Relaxed structures from a DFT study of gaseous BEtCl; name: chloro(ethyl)boron

They can include metastable forms and fragments. An ion may have rearranged or come apart. Learned potentials proposed many of the starting structures.

The neutral form of BEtCl (1 B, 2 C, 1 Cl and 5 H atoms, doublet), relaxed in ωB97X-D3(BJ):
9
pbc="F F F"
B 0.317 -0.175 1.665
C 0.009 -0.066 -0.945
C -0.448 0.41 0.441
H -0.584 0.399 -1.736
H 1.058 0.182 -1.117
H -0.091 -1.15 -1.038
H -1.513 0.194 0.599
H -0.384 1.503 0.521
Cl 1.635 -1.297 1.61

The cation of BEtCl (1 B, 2 C, 1 Cl and 5 H atoms, charge +1, singlet), relaxed in ωB97X-D3(BJ):
9
pbc="F F F"
B 0.506 -0.362 1.376
C -0.03 -0.02 -1.083
C -0.373 0.326 0.395
H -0.721 0.525 -1.725
H 0.987 0.281 -1.333
H -0.147 -1.086 -1.276
H -1.41 0.051 0.642
H -0.287 1.406 0.585
Cl 1.476 -1.122 2.419

The anion of BEtCl (1 B, 2 C, 1 Cl and 5 H atoms, charge -1, singlet), relaxed in ωB97X-D3(BJ):
9
pbc="F F F"
B 0.805 -1.433 -0.231
C -1.111 0.379 -0.027
C 0.39 0.091 0.051
H -1.501 0.116 -1.016
H -1.656 -0.236 0.697
H -1.351 1.433 0.169
H 0.938 0.72 -0.671
H 0.784 0.371 1.042
Cl 2.702 -1.442 -0.015
